Relaxed surfaces of Cu6InO8 (Fm-3m)

Miller indices refer to the conventional cell with roughly a = 9.2 Å. A slab's termination, or an adsorbate's site, needn't be the most stable one. Unless it was free, the lattice is the bulk crystal's, which may come from another functional.

A (111) slab with H2O added as an adsorbate (Cu12H2In2O17, net moment 2 μB), relaxed in r2SCAN with the first 15 atoms held:
33
Lattice="6.4576 0 0 -3.2288 5.5924 0 0 0 23.4279" pbc="T T F"
O 3.229 1.864 5.789
Cu 3.229 0.062 6.316
Cu 1.668 2.765 6.316
Cu 4.79 2.765 6.316
O 0 3.728 6.422
O 3.229 0.276 8.237
O 1.853 2.658 8.237
O 4.604 2.658 8.237
Cu 1.614 0.932 8.977
Cu 4.843 0.932 8.977
In 0 3.728 8.977
Cu 3.229 3.728 8.977
O 0 1.588 9.718
O -1.853 4.798 9.718
O 1.853 4.798 9.718
O 0 3.728 11.203
Cu -0.003 1.863 11.625
Cu -1.617 4.658 11.624
Cu 1.615 4.66 11.625
O 6.457 0 12.053
O -0.012 2.168 13.526
O -1.356 4.497 13.525
O 1.351 4.508 13.526
Cu 3.221 0.02 14.186
Cu 1.627 2.78 14.188
Cu 4.809 2.777 14.203
In 0.012 0.004 14.305
O 1.858 1.072 14.818
O 4.583 1.067 14.85
O 3.216 3.435 14.849
H 5.298 0.269 16.64
H 2.832 4.506 16.698
O 2.956 5.467 16.675

A (111) slab with H2O added as an adsorbate (Cu12H2In2O17, net moment 2 μB), relaxed in r2SCAN with the first 15 atoms held:
33
Lattice="6.4576 0 0 -3.2288 5.5924 0 0 0 23.4279" pbc="T T F"
O 1.837 1.061 6.069
O 4.62 1.061 6.069
O 3.229 3.471 6.069
In 0 0 6.673
Cu 3.229 0.02 6.706
Cu 1.632 2.786 6.706
Cu 4.826 2.786 6.706
O 0 2.174 7.403
O -1.346 4.505 7.403
O 1.346 4.505 7.403
O 0 0 8.893
Cu 0 1.864 9.306
Cu -1.614 4.66 9.306
Cu 1.614 4.66 9.306
O 0 3.728 9.718
O 0.009 1.594 11.206
O -1.854 4.797 11.207
O 1.854 4.786 11.206
Cu 4.85 0.928 11.924
Cu 1.615 0.934 11.956
In -0.002 3.731 11.971
Cu 3.227 3.726 11.96
O 3.24 0.258 12.666
O 4.626 2.657 12.673
O 1.821 2.674 12.753
O -0.048 3.759 14.438
Cu 3.245 0.055 14.598
Cu 1.615 2.765 14.643
Cu 4.807 2.76 14.599
O 3.294 1.831 15.172
H 2.443 2.286 16.585
O 1.53 2.65 16.743
H 1.624 3.514 17.156

A (111) slab with H2O added as an adsorbate (Cu12H2In2O17, net moment 2 μB), relaxed in r2SCAN with the first 15 atoms held:
33
Lattice="6.4576 0 0 -3.2288 5.5924 0 0 0 23.4279" pbc="T T F"
O 3.229 1.864 5.789
Cu 3.229 0.062 6.316
Cu 1.668 2.765 6.316
Cu 4.79 2.765 6.316
O 0 3.728 6.422
O 3.229 0.276 8.237
O 1.853 2.658 8.237
O 4.604 2.658 8.237
Cu 1.614 0.932 8.977
Cu 4.843 0.932 8.977
In 0 3.728 8.977
Cu 3.229 3.728 8.977
O 0 1.588 9.718
O -1.853 4.798 9.718
O 1.853 4.798 9.718
O -0.003 3.727 11.202
Cu -0.005 1.87 11.63
Cu -1.612 4.653 11.63
Cu 1.611 4.658 11.621
O 0.001 0.001 12.041
O -0.022 2.169 13.535
O -1.361 4.489 13.534
O 1.344 4.505 13.504
Cu 3.22 0.001 14.235
Cu 1.609 2.789 14.237
Cu 4.813 2.779 14.266
In 3.221 5.588 14.254
O 4.611 1.044 14.911
O 1.828 1.056 14.872
O 3.209 3.472 14.91
O 0.733 4.143 16.546
H 1.616 3.77 16.669
H 0.852 5.095 16.661

A (111) slab with NH3 added as an adsorbate (Cu12H3In2NO16, net moment 2 μB), relaxed in r2SCAN with the first 15 atoms held:
34
Lattice="6.4576 0 0 -3.2288 5.5924 0 0 0 23.4279" pbc="T T F"
O 3.229 1.864 5.789
Cu 3.229 0.062 6.316
Cu 1.668 2.765 6.316
Cu 4.79 2.765 6.316
O 0 3.728 6.422
O 3.229 0.276 8.237
O 1.853 2.658 8.237
O 4.604 2.658 8.237
Cu 1.614 0.932 8.977
Cu 4.843 0.932 8.977
In 0 3.728 8.977
Cu 3.229 3.728 8.977
O 0 1.588 9.718
O -1.853 4.798 9.718
O 1.853 4.798 9.718
O 0.001 3.728 11.203
Cu 0.001 1.861 11.624
Cu -1.615 4.661 11.623
Cu 1.617 4.661 11.624
O -3.228 5.592 12.055
O 0.002 2.165 13.523
O -1.35 4.508 13.523
O 1.355 4.508 13.523
Cu 3.231 0.027 14.178
Cu 1.642 2.781 14.18
Cu 4.821 2.781 14.178
In -3.226 5.591 14.316
O 1.877 1.081 14.829
O 4.586 1.081 14.828
O 3.232 3.427 14.829
N 6.453 0.002 16.695
H 0.824 0.486 17.018
H 5.617 0.486 16.995
H 3.221 4.636 17.018

A (111) slab with NH3 added as an adsorbate (Cu12H3In2NO16, net moment 2 μB), relaxed in r2SCAN with the first 15 atoms held:
34
Lattice="6.4576 0 0 -3.2288 5.5924 0 0 0 23.4279" pbc="T T F"
O 1.837 1.061 6.069
O 4.62 1.061 6.069
O 3.229 3.471 6.069
In 0 0 6.673
Cu 3.229 0.02 6.706
Cu 1.632 2.786 6.706
Cu 4.826 2.786 6.706
O 0 2.174 7.403
O -1.346 4.505 7.403
O 1.346 4.505 7.403
O 0 0 8.893
Cu 0 1.864 9.306
Cu -1.614 4.66 9.306
Cu 1.614 4.66 9.306
O 0 3.728 9.718
O -0.017 1.594 11.205
O -1.857 4.781 11.204
O 1.854 4.799 11.206
Cu 1.602 0.925 11.91
Cu 4.839 0.936 11.959
In 0 3.728 11.977
Cu 3.23 3.724 11.96
O 3.208 0.26 12.648
O 1.83 2.647 12.648
O 4.633 2.675 12.777
O 0.093 3.778 14.405
Cu 3.237 0.076 14.58
Cu 1.689 2.761 14.579
Cu 4.838 2.774 14.668
O 3.16 1.819 15.175
N -1.312 2.869 16.668
H -0.467 2.38 16.936
H -1.229 3.83 16.977
H 4.328 2.427 17.076
